Relaxed structures: Si0.03125Ge0.96875/Si0.15625Ge0.84375 on Si(001)

Each layer is strained to the substrate's lattice, and an alloy is one quasirandom cell.

A superlattice of the two layers (Ge86Si10), relaxed in r2SCAN:
96
Lattice="7.682 0 0 0 7.682 0 0 0 34.6237" pbc="T T T"
Ge 3.846 0.032 0.709
Si 7.678 0.007 0.733
Ge 3.846 3.809 0.696
Ge 7.678 3.833 0.734
Ge 1.899 0.011 2.142
Ge 5.784 0.005 2.151
Ge 1.931 3.83 2.165
Ge 5.752 3.836 2.173
Ge 1.92 1.915 3.619
Ge 5.763 1.915 3.62
Ge 1.923 5.767 3.602
Ge 5.76 5.767 3.611
Ge 0 1.921 5.072
Ge 3.841 1.917 5.071
Ge 0.002 5.761 5.062
Ge 3.84 5.765 5.065
Ge 0.001 3.843 6.52
Ge 3.841 3.842 6.524
Ge 0.001 7.68 6.52
Ge 3.841 7.681 6.525
Ge 1.92 -0.001 7.975
Ge 1.916 3.842 7.98
Ge 5.767 3.842 7.979
Ge 5.763 7.681 7.974
Ge 1.916 1.918 9.431
Ge 5.767 1.918 9.431
Ge 1.916 5.764 9.431
Ge 5.767 5.764 9.431
Ge 0.001 1.894 10.898
Ge 3.84 1.922 10.876
Ge 0 5.788 10.897
Ge 3.841 5.76 10.874
Ge 0.001 3.842 12.325
Ge 3.84 3.842 12.331
Si 0.001 7.681 12.322
Ge 3.84 7.681 12.324
Ge 1.891 7.679 13.75
Ge 5.791 7.681 13.746
Ge 1.916 3.844 13.783
Ge 5.766 3.842 13.78
Ge 1.912 1.91 15.217
Ge 5.769 1.91 15.215
Ge 1.91 5.772 15.231
Ge 5.771 5.772 15.22
Ge 3.842 1.912 16.656
Ge 7.681 1.893 16.68
Ge 3.847 5.77 16.666
Ge 7.675 5.789 16.699
Ge 3.846 0.005 18.121
Si 7.675 0.012 18.113
Ge 3.847 3.836 18.107
Ge 7.675 3.83 18.114
Ge 1.887 0.007 19.529
Ge 5.793 0.034 19.555
Ge 1.919 3.835 19.551
Ge 5.762 3.807 19.577
Ge 1.933 1.916 21.007
Si 5.75 1.915 21.007
Ge 1.905 5.767 20.982
Ge 5.776 5.766 20.982
Si 3.865 1.917 22.384
Ge 7.654 1.921 22.439
Ge 3.841 5.765 22.406
Ge -0.001 5.761 22.463
Ge 3.845 0.032 23.821
Si 7.679 0.005 23.846
Ge 3.845 3.809 23.821
Si 7.679 3.836 23.846
Ge 1.899 0.008 25.254
Ge 5.785 0.004 25.259
Ge 1.894 3.833 25.258
Ge 5.789 3.837 25.264
Ge 1.908 1.918 26.718
Ge 5.774 1.918 26.717
Ge 1.912 5.764 26.712
Ge 5.77 5.765 26.711
Ge 3.841 1.922 28.149
Ge -0.001 1.894 28.185
Ge 3.845 5.76 28.155
Ge 7.677 5.789 28.19
Ge 3.845 0.003 29.602
Si 7.676 0.008 29.61
Ge 3.846 3.837 29.61
Ge 7.676 3.834 29.614
Ge 1.894 0.007 31.021
Ge 5.786 0.033 31.044
Ge 1.919 3.835 31.054
Ge 5.762 3.807 31.078
Ge 1.94 1.91 32.504
Si 5.743 1.909 32.503
Ge 1.911 5.773 32.478
Ge 5.771 5.772 32.478
Si 3.867 1.911 33.888
Ge 7.654 1.892 33.92
Ge 3.842 5.77 33.909
Ge 7.681 5.79 33.947
